Relaxed point defects in Ba2GeSe4 (P21/m)

Each is one defect in a periodic cell, named by the atoms that it adds and removes. Nearby atoms may have rearranged, and its site needn't be the most stable one. Unless it was free, the lattice is the bulk crystal's, which may come from another functional.

One interstitial Ge atom (Ba16Ge9Se32, charge +1, atomic moments summing to 0.6 μB), loosely relaxed in r2SCAN+rVV10:
57
Lattice="-3.9872 7.0809 -8.6671 -3.9872 -7.0809 -8.6671 -14.0004 0 -0.0045" pbc="T T T"
Se -8.67 -0.155 -14.981
Se -15.715 -0.088 -14.924
Se -11.995 1.682 -14.196
Se -18.919 1.9 -14.101
Ba -18.229 -1.785 -13.652
Ba -11.279 -1.801 -13.709
Ba -7.725 1.683 -12.358
Ba -14.702 1.707 -12.297
Se -14 -1.771 -11.866
Se -7.023 -1.796 -11.925
Se -10.285 -3.627 -11.094
Se -10.281 0.045 -11.104
Se -10.254 3.456 -11.122
Se -17.272 -3.634 -11.021
Se -17.283 0.052 -11.012
Se -17.178 3.453 -10.906
Ge -8.946 -1.79 -10.562
Ge -15.931 -1.786 -10.535
Ge -8.942 5.288 -10.534
Ge -15.841 5.297 -10.375
Se -6.383 -5.398 -9.241
Se -13.341 -5.322 -9.164
Se -13.358 1.714 -9.152
Se -6.398 1.794 -9.248
Ba -12.288 -1.774 -9.073
Ba -5.417 -1.796 -9.144
Ba -12.312 5.302 -9.054
Ba -5.335 5.286 -9.069
Ba -9.648 -5.373 -8.334
Ba -9.654 1.781 -8.327
Ba -16.575 -5.328 -8.227
Se -8.622 -1.785 -8.218
Ba -16.574 1.735 -8.221
Se -8.635 5.296 -8.193
Se -15.519 -1.79 -8.149
Se -15.514 5.299 -8.051
Ge -6.124 -5.513 -6.905
Ge -6.113 1.886 -6.906
Ge -13.024 -5.314 -6.816
Ge -13.036 1.722 -6.809
Se -11.582 -3.538 -6.335
Se -4.788 -3.504 -6.336
Se -4.775 -0.099 -6.339
Se -11.581 -0.045 -6.316
Se -11.736 3.586 -6.274
Se -4.69 3.637 -6.32
Ge -2.995 -1.808 -5.893
Se -8.008 1.777 -5.521
Se -14.932 1.617 -5.414
Ba -7.372 -1.786 -5.046
Ba -13.851 -1.797 -4.852
Ba -3.742 1.8 -3.689
Ba -10.709 1.788 -3.629
Se -10.009 -1.784 -3.163
Se -2.959 -1.787 -3.196
Se -6.27 0.035 -2.463
Se -13.2 0.048 -2.247

Se in place of one Ba atom (Ba15Ge8Se33, charge -2), loosely relaxed in r2SCAN+rVV10:
56
Lattice="-3.9872 7.0809 -8.6671 -3.9872 -7.0809 -8.6671 -14.0004 0 -0.0045" pbc="T T T"
Se -15.647 -0.132 -14.985
Se -8.745 0.011 -15.005
Se -12.111 1.679 -14.194
Se -18.961 1.074 -14.098
Ba -11.284 -1.705 -13.75
Ba -18.134 -2.013 -13.576
Se -20.088 3.015 -13.283
Ba -14.719 1.771 -12.313
Se -7.042 -1.997 -11.955
Se -14.016 -1.834 -11.816
Se -10.302 0.028 -11.162
Se -10.198 3.457 -11.249
Se -10.4 -3.625 -11.136
Se -17.213 0.062 -11.039
Se -17.272 -3.603 -10.868
Se -17.247 3.529 -10.944
Ge -8.993 -1.805 -10.653
Ge -8.932 5.278 -10.594
Ge -15.898 -1.757 -10.403
Ge -15.833 5.265 -10.287
Se -6.635 -5.561 -9.245
Ba -5.509 -1.55 -9.188
Se -13.304 1.663 -9.17
Se -6.319 1.776 -9.209
Se -13.42 -5.286 -9.119
Ba -12.209 5.174 -9.077
Ba -5.418 5.329 -9.054
Ba -12.309 -1.764 -9.045
Ba -9.535 1.73 -8.501
Ba -9.763 -5.254 -8.309
Se -8.727 -1.818 -8.273
Ba -16.622 1.76 -8.224
Se -8.661 5.126 -8.228
Se -15.54 -1.675 -8.073
Se -15.363 5.026 -8.004
Ba -16.693 -4.966 -7.894
Ge -6.205 -5.352 -6.921
Ge -6.062 1.762 -6.876
Ge -13.098 -5.439 -6.79
Ge -12.98 1.711 -6.826
Se -5.158 -3.324 -6.593
Se -11.583 -0.078 -6.269
Se -4.702 -0.053 -6.271
Se -11.617 3.52 -6.282
Se -4.758 3.614 -6.291
Se -11.938 -3.514 -6.174
Se -8.038 1.714 -5.577
Se -14.899 1.731 -5.429
Ba -7.361 -1.7 -5.033
Ba -14.127 -1.51 -4.762
Ba -3.833 1.785 -3.652
Ba -10.687 1.764 -3.553
Se -3.011 -1.483 -3.235
Se -10.021 -1.784 -3.124
Se -6.339 0.046 -2.341
Se -13.094 0.123 -1.972

Se in place of one Ba atom (Ba15Ge8Se33, charge -4), loosely relaxed in r2SCAN+rVV10:
56
Lattice="-3.9872 7.0809 -8.6671 -3.9872 -7.0809 -8.6671 -14.0004 0 -0.0045" pbc="T T T"
Se -8.605 -0.075 -15.024
Se -15.817 0.084 -15.036
Se -11.954 1.671 -14.135
Se -19.079 1.998 -13.919
Ba -11.149 -1.723 -13.691
Ba -18.63 -1.147 -13.55
Ba -14.781 1.835 -12.431
Se -6.583 1.215 -12.071
Se -13.946 -1.649 -11.905
Se -6.937 -2.489 -11.756
Se -10.015 0.038 -11.146
Se -10.305 3.447 -11.063
Se -10.393 -3.608 -11.017
Se -17.282 -3.506 -11.036
Se -17.274 3.535 -11.003
Se -17.147 0.124 -10.925
Ge -8.863 -1.882 -10.564
Ge -15.838 -1.756 -10.503
Ge -8.892 5.211 -10.514
Ge -15.883 5.337 -10.471
Se -13.266 -5.367 -9.517
Se -6.342 1.703 -9.525
Se -6.482 -5.494 -9.159
Se -13.423 1.785 -9.155
Ba -12.239 -1.631 -9.112
Ba -5.38 -1.648 -9.121
Ba -5.366 5.352 -9.078
Ba -12.341 5.287 -9.019
Ba -9.428 1.761 -8.372
Ba -9.676 -5.297 -8.247
Ba -16.506 -5.201 -8.199
Se -15.454 -1.834 -8.168
Se -8.585 -1.794 -8.179
Ba -16.675 1.828 -8.213
Se -8.584 5.128 -8.134
Se -15.579 5.307 -8.121
Ge -13.216 -5.113 -7.039
Ge -6.197 1.773 -6.98
Ge -6.015 -5.363 -6.84
Ge -13.132 1.807 -6.786
Se -11.616 -3.382 -6.401
Se -4.798 -3.434 -6.441
Se -4.752 -0.065 -6.356
Se -11.65 0.057 -6.327
Se -4.755 3.589 -6.319
Se -12.038 3.751 -6.158
Se -15.056 1.484 -5.455
Se -8.011 1.682 -5.318
Ba -14.197 -1.802 -5.008
Ba -7.219 -1.774 -5.002
Ba -3.978 1.616 -3.723
Ba -10.747 1.907 -3.703
Se -9.993 -1.856 -3.175
Se -3.001 -1.56 -3.191
Se -13.189 0.114 -2.338
Se -6.312 -0.031 -2.246

Se in place of one Ba atom (Ba15Ge8Se33, charge -1, atomic moments summing to 0.6 μB), loosely relaxed in r2SCAN+rVV10:
56
Lattice="-3.9872 7.0809 -8.6671 -3.9872 -7.0809 -8.6671 -14.0004 0 -0.0045" pbc="T T T"
Se -15.765 -0.07 -14.972
Se -8.697 -0.103 -14.953
Se -19.1 1.232 -14.13
Se -12.009 1.722 -14.092
Ba -18.254 -1.946 -13.641
Ba -11.194 -1.748 -13.637
Se -6.33 3.171 -13.103
Ba -14.758 1.765 -12.347
Se -14.003 -1.772 -11.884
Se -6.976 -2.043 -11.825
Se -17.258 0.032 -11.051
Se -10.181 0.031 -11.068
Se -17.319 3.497 -11.106
Se -10.304 3.477 -11.074
Se -17.23 -3.624 -11.013
Se -10.328 -3.63 -11.005
Ge -15.897 -1.774 -10.486
Ge -8.908 -1.814 -10.51
Ge -15.93 5.278 -10.51
Ge -8.985 5.261 -10.446
Se -13.477 -5.357 -9.176
Se -13.432 1.725 -9.228
Se -6.268 1.733 -9.151
Se -6.415 -5.348 -9.112
Ba -12.32 -1.74 -9.102
Ba -5.373 -1.738 -9.071
Ba -12.374 5.288 -9.1
Ba -5.358 5.262 -9.016
Ba -9.48 1.759 -8.412
Ba -16.686 1.767 -8.29
Ba -16.727 -5.305 -8.222
Ba -9.658 -5.283 -8.224
Se -15.621 5.225 -8.169
Se -15.591 -1.799 -8.144
Se -8.607 -1.828 -8.139
Se -8.591 5.233 -8.113
Ge -13.024 1.765 -6.906
Ge -13.183 -5.361 -6.834
Ge -6.07 -5.381 -6.752
Ge -6.024 1.73 -6.822
Se -11.614 -0.025 -6.372
Se -11.683 3.589 -6.365
Se -11.925 -3.485 -6.268
Se -4.785 -3.471 -6.319
Se -4.668 -0.09 -6.234
Se -4.708 3.573 -6.225
Se -7.975 1.697 -5.491
Se -14.951 1.778 -5.519
Ba -7.248 -1.756 -4.983
Ba -14.211 -1.478 -5.009
Ba -10.703 1.785 -3.68
Ba -3.772 1.779 -3.593
Se -10.047 -1.777 -3.238
Se -3.048 -1.617 -3.15
Se -13.241 0.086 -2.31
Se -6.286 0.064 -2.295

Se in place of one Ba atom (Ba15Ge8Se33, charge -3, atomic moments summing to 0.6 μB), loosely relaxed in r2SCAN+rVV10:
56
Lattice="-3.9872 7.0809 -8.6671 -3.9872 -7.0809 -8.6671 -14.0004 0 -0.0045" pbc="T T T"
Se -8.628 -0.102 -14.99
Se -15.81 0.037 -14.998
Se -19.112 2.038 -14.301
Se -11.958 1.706 -14.116
Ba -11.154 -1.707 -13.638
Ba -18.657 -1.179 -13.592
Ba -14.751 1.823 -12.408
Se -6.152 1.356 -12.061
Se -13.952 -1.746 -11.937
Se -6.945 -2.39 -11.714
Se -17.31 -3.509 -11.144
Se -10.03 0.06 -11.089
Se -17.334 3.486 -11.108
Se -10.353 -3.623 -10.986
Se -17.153 0.101 -10.974
Se -10.314 3.469 -11.036
Ge -15.941 5.289 -10.563
Ge -8.872 -1.854 -10.514
Ge -15.856 -1.777 -10.538
Ge -8.919 5.247 -10.504
Se -13.396 -5.396 -9.394
Se -13.447 1.77 -9.204
Se -6.4 -5.455 -9.126
Ba -12.269 -1.652 -9.138
Ba -5.343 -1.647 -9.079
Se -6.272 1.799 -9.121
Ba -12.374 5.314 -9.067
Ba -5.364 5.287 -9.034
Ba -16.737 -5.261 -8.371
Ba -9.518 1.801 -8.351
Ba -9.622 -5.319 -8.249
Se -15.505 -1.875 -8.203
Ba -16.708 1.844 -8.25
Se -15.642 5.26 -8.201
Se -8.574 -1.769 -8.142
Se -8.623 5.233 -8.125
Ge -13.14 -5.189 -7.008
Ge -5.997 -5.358 -6.779
Ge -13.12 1.809 -6.84
Ge -6.079 1.762 -6.77
Se -11.683 -3.413 -6.42
Se -4.764 -3.44 -6.405
Se -11.71 0.008 -6.345
Se -11.901 3.698 -6.275
Se -4.699 -0.079 -6.238
Se -4.725 3.589 -6.177
Se -15.044 1.625 -5.499
Se -8.012 1.696 -5.398
Ba -14.326 -1.776 -5.053
Ba -7.209 -1.825 -4.996
Ba -10.78 1.85 -3.729
Ba -3.799 1.631 -3.594
Se -10.014 -1.789 -3.232
Se -2.997 -1.59 -3.124
Se -13.268 0.061 -2.437
Se -6.307 0.016 -2.302

Ba in place of one Se atom (Ba17Ge8Se31, charge +2), relaxed in r2SCAN+rVV10:
56
Lattice="-3.9872 7.0809 -8.6671 -3.9872 -7.0809 -8.6671 -14.0004 0 -0.0045" pbc="T T T"
Se -15.604 -0.069 -15.122
Se -9.305 -0.154 -14.303
Se -12.271 2.244 -14.261
Se -18.893 1.619 -14.245
Ba -11.719 -2.506 -13.998
Ba -18.142 -1.795 -13.713
Ba -15.111 1.853 -12.419
Ba -7.295 1.762 -12.229
Se -13.949 -1.429 -11.863
Se -6.834 -1.753 -11.839
Ba -11.338 0.598 -11.77
Se -17.053 -3.616 -11.138
Se -10.285 -3.026 -11.14
Se -17.358 0.037 -10.982
Se -10.059 3.355 -11.03
Se -17.412 3.526 -10.938
Ge -15.902 -1.706 -10.505
Ge -8.776 -1.178 -10.508
Ge -15.94 5.291 -10.471
Ge -8.805 5.331 -10.548
Se -13.334 -5.284 -9.305
Se -13.259 1.669 -9.214
Se -6.282 1.602 -9.1
Ba -12.271 5.215 -9.107
Se -6.275 -5.428 -9.001
Ba -12.495 -1.933 -8.957
Ba -5.299 -1.873 -8.996
Ba -5.308 5.438 -8.9
Ba -9.67 -5.098 -8.453
Ba -16.608 -5.282 -8.311
Ba -16.591 1.768 -8.252
Se -15.654 -1.802 -8.155
Se -8.525 -1.801 -8.164
Ba -9.454 1.566 -8.196
Se -8.596 5.308 -8.232
Se -15.591 5.347 -8.138
Ge -13.027 -5.378 -6.969
Ge -5.918 1.605 -6.785
Ge -12.915 1.74 -6.828
Ge -6.188 -5.302 -6.633
Se -11.818 -3.487 -6.323
Se -11.655 -0.153 -6.327
Se -11.508 3.54 -6.314
Se -4.742 3.563 -6.276
Se -4.617 -3.632 -6.187
Se -4.501 -0.122 -6.172
Se -14.856 1.789 -5.514
Se -7.896 1.426 -5.444
Ba -7.151 -1.786 -5.018
Ba -14.273 -1.693 -5.006
Ba -10.697 1.521 -3.666
Ba -3.68 2.014 -3.593
Se -10.049 -1.906 -3.191
Se -2.869 -1.792 -3.114
Se -6.21 0.048 -2.416
Se -13.275 0.064 -2.362

Ba in place of one Se atom (Ba17Ge8Se31, charge +4), relaxed in r2SCAN+rVV10:
56
Lattice="-3.9872 7.0809 -8.6671 -3.9872 -7.0809 -8.6671 -14.0004 0 -0.0045" pbc="T T T"
Se -15.673 -0.101 -15.068
Se -18.949 1.551 -14.262
Se -12.299 2.398 -14.262
Se -9.323 -0.054 -14.224
Ba -11.691 -2.463 -14.003
Ba -18.158 -1.833 -13.759
Ba -15.182 1.89 -12.415
Ba -7.19 2.097 -12.224
Se -6.982 -1.566 -11.858
Se -13.899 -1.394 -11.86
Ba -11.386 0.762 -11.792
Se -17.076 -3.578 -11.152
Se -10.34 -3.488 -11.169
Se -17.389 0.044 -11.021
Se -10.031 3.417 -11.045
Se -17.502 3.554 -10.963
Ge -8.667 -2.116 -10.484
Ge -15.898 -1.676 -10.531
Ge -16.014 5.318 -10.499
Ge -8.806 5.39 -10.517
Se -13.35 -5.328 -9.302
Se -13.241 1.711 -9.225
Se -6.351 1.647 -9.077
Ba -12.391 5.245 -9.12
Se -6.347 -5.324 -8.972
Ba -12.497 -1.954 -8.952
Ba -5.233 -1.791 -8.999
Ba -5.276 5.495 -8.824
Ba -9.744 -5.363 -8.337
Ba -16.616 -5.243 -8.336
Se -8.876 -1.562 -8.306
Ba -16.595 1.82 -8.286
Se -15.639 -1.754 -8.184
Ba -9.522 1.854 -8.155
Se -15.669 5.355 -8.159
Se -8.624 5.378 -8.2
Ge -13.077 -5.397 -6.961
Ge -12.907 1.749 -6.843
Ge -5.929 1.669 -6.772
Ge -6.209 -5.217 -6.606
Se -11.613 -0.124 -6.355
Se -11.854 -3.509 -6.337
Se -11.558 3.584 -6.282
Se -4.63 -3.543 -6.223
Se -4.533 -0.113 -6.246
Se -4.713 3.579 -6.19
Se -7.922 1.457 -5.457
Se -14.856 1.795 -5.547
Ba -14.24 -1.654 -5.039
Ba -7.141 -1.711 -4.976
Ba -10.737 1.531 -3.658
Ba -3.556 1.692 -3.658
Se -10.12 -1.902 -3.22
Se -2.845 -1.633 -3.053
Se -13.336 0.104 -2.372
Se -6.248 0.057 -2.421

Ba in place of one Se atom (Ba17Ge8Se31, charge +3, atomic moments summing to 0.5 μB), relaxed in r2SCAN+rVV10:
56
Lattice="-3.9872 7.0809 -8.6671 -3.9872 -7.0809 -8.6671 -14.0004 0 -0.0045" pbc="T T T"
Se -15.652 -0.078 -15.105
Se -18.921 1.597 -14.26
Se -12.295 2.375 -14.265
Se -9.332 -0.082 -14.233
Ba -11.716 -2.478 -13.976
Ba -18.156 -1.804 -13.732
Ba -15.196 1.874 -12.431
Ba -7.246 1.936 -12.241
Se -6.923 -1.703 -11.866
Se -13.943 -1.377 -11.86
Ba -11.401 0.742 -11.78
Se -17.067 -3.59 -11.152
Se -10.333 -3.343 -11.155
Se -17.399 0.044 -10.98
Se -10.022 3.393 -11.012
Se -17.477 3.553 -10.95
Ge -8.857 -1.583 -10.568
Ge -15.915 -1.683 -10.509
Ge -15.983 5.311 -10.488
Ge -8.809 5.384 -10.506
Se -13.359 -5.314 -9.315
Se -13.27 1.714 -9.214
Se -6.35 1.664 -9.097
Ba -12.34 5.235 -9.116
Se -6.292 -5.373 -8.971
Ba -12.479 -1.947 -8.975
Ba -5.309 -1.846 -9.015
Ba -5.295 5.479 -8.85
Ba -9.697 -5.24 -8.392
Ba -16.621 -5.258 -8.331
Ba -16.6 1.811 -8.267
Se -15.634 -1.781 -8.17
Se -8.68 -1.736 -8.23
Ba -9.512 1.666 -8.173
Se -8.611 5.391 -8.194
Se -15.64 5.356 -8.149
Ge -13.061 -5.377 -6.983
Ge -5.933 1.656 -6.791
Ge -12.929 1.754 -6.83
Ge -6.206 -5.241 -6.606
Se -11.846 -3.491 -6.344
Se -11.666 -0.138 -6.343
Se -11.532 3.563 -6.301
Se -4.62 -3.573 -6.21
Se -4.525 -0.105 -6.243
Se -4.739 3.584 -6.232
Se -7.916 1.44 -5.459
Se -14.869 1.813 -5.523
Ba -14.277 -1.669 -5.029
Ba -7.117 -1.723 -4.974
Ba -10.726 1.52 -3.667
Ba -3.628 1.851 -3.626
Se -10.09 -1.916 -3.208
Se -2.875 -1.655 -3.077
Se -13.311 0.088 -2.374
Se -6.245 0.064 -2.407

Ge in place of one Se atom (Ba16Ge9Se31, charge -2), loosely relaxed in r2SCAN+rVV10:
56
Lattice="-3.9872 7.0809 -8.6671 -3.9872 -7.0809 -8.6671 -14.0004 0 -0.0045" pbc="T T T"
Se -8.769 -0.078 -15.09
Se -15.665 -0.097 -14.97
Se -12.098 1.846 -14.447
Se -18.926 1.76 -14.065
Ba -11.356 -1.803 -13.89
Ba -18.187 -1.755 -13.611
Ba -7.793 1.553 -12.39
Ba -14.542 1.716 -12.222
Se -6.968 -1.743 -11.943
Se -13.925 -1.671 -11.71
Ge -10.905 0.198 -11.233
Se -10.565 2.648 -11.171
Se -10.28 -3.276 -11.062
Se -17.135 -3.622 -10.999
Se -17.227 0.064 -10.957
Se -17.143 3.459 -10.888
Ge -8.819 5.08 -10.77
Ge -9.025 -1.282 -10.587
Ge -15.869 -1.757 -10.404
Ge -15.8 5.306 -10.389
Se -6.348 -5.236 -9.289
Se -6.541 1.88 -9.325
Ba -5.46 5.385 -9.207
Se -13.308 -5.197 -9.104
Ba -5.41 -1.856 -9.146
Ba -12.102 5.071 -9.05
Ba -12.322 -1.793 -8.882
Se -13.364 1.719 -8.941
Ba -9.712 -5.39 -8.507
Ba -16.569 -5.318 -8.223
Se -8.566 -1.66 -8.159
Ba -9.72 1.579 -8.23
Ba -16.563 1.729 -8.163
Se -8.655 5.433 -8.244
Se -15.365 5.387 -8.08
Se -15.602 -1.761 -8.045
Ge -6.121 1.802 -7.007
Ge -6.093 -5.286 -6.945
Ge -12.999 -5.32 -6.755
Ge -13.071 1.796 -6.596
Se -4.823 -0.054 -6.453
Se -4.734 3.617 -6.478
Se -4.677 -3.518 -6.29
Se -11.592 -3.547 -6.167
Se -11.769 -0.081 -6.066
Se -11.594 3.557 -6.133
Se -7.946 1.842 -5.522
Se -15.012 1.958 -5.299
Ba -7.273 -1.917 -5.07
Ba -14.197 -1.893 -4.905
Ba -3.978 1.841 -3.751
Ba -10.547 1.719 -3.545
Se -2.809 -1.206 -3.381
Se -9.911 -1.826 -3.101
Se -6.419 -0.074 -2.523
Se -13.14 0.047 -2.307

Ge in place of one Se atom (Ba16Ge9Se31, charge -1, atomic moments summing to 0.5 μB), loosely relaxed in r2SCAN+rVV10:
56
Lattice="-3.9872 7.0809 -8.6671 -3.9872 -7.0809 -8.6671 -14.0004 0 -0.0045" pbc="T T T"
Se -15.664 -0.089 -14.954
Se -8.782 -0.047 -14.994
Se -12.124 1.753 -14.412
Se -18.888 1.783 -14.068
Ba -11.445 -1.879 -13.957
Ba -18.185 -1.751 -13.6
Ba -7.65 1.809 -12.38
Ba -14.604 1.723 -12.231
Se -7.01 -1.6 -11.942
Se -13.955 -1.739 -11.734
Ge -10.908 0.268 -11.452
Se -10.561 2.616 -11.159
Se -10.271 -3.276 -11.099
Se -17.199 -3.611 -10.964
Se -17.221 0.056 -10.934
Se -17.175 3.468 -10.894
Ge -8.825 5.071 -10.852
Ge -9.004 -1.301 -10.595
Ge -15.879 -1.778 -10.391
Ge -15.813 5.296 -10.373
Se -6.38 -5.257 -9.268
Se -6.475 1.783 -9.283
Ba -5.434 5.389 -9.16
Se -13.304 -5.237 -9.115
Ba -5.446 -1.8 -9.125
Se -13.336 1.716 -8.973
Ba -12.153 5.131 -9.03
Ba -12.331 -1.789 -8.922
Ba -9.705 -5.373 -8.499
Se -8.67 5.265 -8.321
Ba -16.571 -5.311 -8.199
Se -8.658 -1.644 -8.189
Ba -16.556 1.741 -8.154
Ba -9.648 1.679 -8.194
Se -15.416 5.342 -8.055
Se -15.569 -1.78 -8.043
Ge -6.094 1.773 -6.957
Ge -6.12 -5.299 -6.921
Ge -12.982 -5.31 -6.774
Ge -13.04 1.778 -6.623
Se -4.783 -0.066 -6.397
Se -4.748 3.613 -6.43
Se -4.746 -3.491 -6.313
Se -11.587 -3.525 -6.215
Se -11.687 -0.063 -6.123
Se -11.624 3.578 -6.133
Se -7.948 1.776 -5.496
Se -14.968 1.852 -5.301
Ba -7.312 -1.861 -5.071
Ba -14.133 -1.823 -4.919
Ba -3.914 1.813 -3.727
Ba -10.587 1.752 -3.534
Se -2.774 -1.303 -3.362
Se -9.925 -1.845 -3.091
Se -6.388 -0.06 -2.506
Se -13.133 0.056 -2.279
